Relaxed structures from a DFT study of these cases:
- Ru in place of one Si atom in the top plane of the Si-terminated Mo3Si(110) surface
- Ru in place of one Si atom 3.2 Å below the Si-terminated Mo3Si(110) surface

They can include metastable forms, forms that only their symmetry keeps from distorting, and reference structures, such as a clean host or a free molecule. Many lattices were held, and may come from another functional. Learned potentials proposed many of the starting structures, and made any amorphous part.

A slab (36 Mo, 1 Ru and 15 Si atoms), relaxed in rev-vdW-DF2 with the first 16 atoms held:
52
Lattice="8.4742 0 0 -2.8247 7.9895 0 0 0 23.9" pbc="T T F"
Si 0 0 5.5
Si 4.237 0 5.5
Si -1.412 3.995 5.5
Si 2.825 3.995 5.5
Mo 6.356 1.498 6.365
Mo 0.706 2.497 6.365
Mo 0.706 5.493 6.365
Mo 3.531 6.491 6.365
Mo 2.119 0 7.23
Mo 3.531 1.997 7.23
Mo 4.943 3.995 7.23
Mo -2.119 5.992 7.23
Mo 7.768 0.499 8.095
Mo -0.706 3.495 8.095
Mo 2.119 4.494 8.095
Mo 2.119 7.49 8.095
Si 1.41 1.998 8.93
Si 5.649 1.997 8.936
Si 0.003 5.99 8.929
Si 4.235 5.994 8.93
Mo 3.511 0.512 9.83
Mo 3.55 3.482 9.839
Mo 6.337 4.509 9.83
Mo -2.103 7.479 9.833
Mo 6.349 0.005 10.677
Mo 7.761 2.002 10.677
Mo 0.712 3.993 10.659
Mo 2.123 5.987 10.659
Mo 2.102 1.504 11.546
Mo 4.932 5.507 11.546
Mo -0.703 6.489 11.541
Mo 4.97 2.478 11.557
Si 8.45 0.017 12.438
Si -1.403 4.01 12.405
Si 2.842 3.982 12.411
Si 1.401 7.975 12.405
Mo 0.796 5.429 13.246
Mo 6.394 1.471 13.346
Mo 0.631 2.559 13.274
Mo 3.447 6.541 13.274
Mo 2.13 0.009 14.113
Mo 3.501 1.983 14.083
Mo 4.946 4.027 14.083
Mo 6.35 5.978 14.113
Mo 7.898 0.407 15.052
Mo -0.823 3.463 15.068
Mo 2.219 4.423 15.064
Mo 2.111 7.611 15.068
Si 0.11 5.914 15.619
Si 1.361 2.033 15.664
Si 4.186 6.028 15.664
Ru 5.632 2.009 15.785

A slab (36 Mo, 1 Ru and 15 Si atoms), relaxed in rev-vdW-DF2 with the first 16 atoms held:
52
Lattice="8.4742 0 0 -2.8247 7.9895 0 0 0 23.9" pbc="T T F"
Si 0 0 5.5
Si 4.237 0 5.5
Si -1.412 3.995 5.5
Si 2.825 3.995 5.5
Mo 6.356 1.498 6.365
Mo 0.706 2.497 6.365
Mo 0.706 5.493 6.365
Mo 3.531 6.491 6.365
Mo 2.119 0 7.23
Mo 3.531 1.997 7.23
Mo 4.943 3.995 7.23
Mo -2.119 5.992 7.23
Mo 7.768 0.499 8.095
Mo -0.706 3.495 8.095
Mo 2.119 4.494 8.095
Mo 2.119 7.49 8.095
Si 1.409 1.999 8.932
Si 5.66 1.99 8.946
Si 4.234 5.995 8.932
Si 0.003 5.99 8.953
Mo 3.509 0.51 9.839
Mo 3.556 3.478 9.823
Mo 6.338 4.511 9.839
Mo -2.099 7.476 9.818
Mo -0.709 2.011 10.668
Mo 0.713 3.985 10.671
Mo 2.13 5.989 10.671
Mo 3.518 7.987 10.668
Mo 2.128 1.503 11.559
Mo 4.956 2.488 11.557
Mo 4.942 5.482 11.559
Mo -0.682 6.474 11.557
Si -1.411 3.997 12.425
Si 2.822 3.996 12.418
Si 1.411 7.987 12.425
Ru -2.814 7.982 12.466
Mo 6.418 1.454 13.269
Mo 0.628 2.572 13.292
Mo 0.778 5.442 13.285
Mo 3.434 6.54 13.292
Mo 3.523 2.003 14.119
Mo 4.935 4 14.119
Mo -2.11 5.974 14.168
Mo -0.687 7.988 14.169
Mo 7.891 0.412 15.081
Mo -0.78 3.532 15.084
Mo 2.186 4.446 15.105
Mo 2.06 7.548 15.084
Si 5.726 1.944 15.645
Si 1.351 2.039 15.68
Si 0.068 5.944 15.671
Si 4.178 6.036 15.68
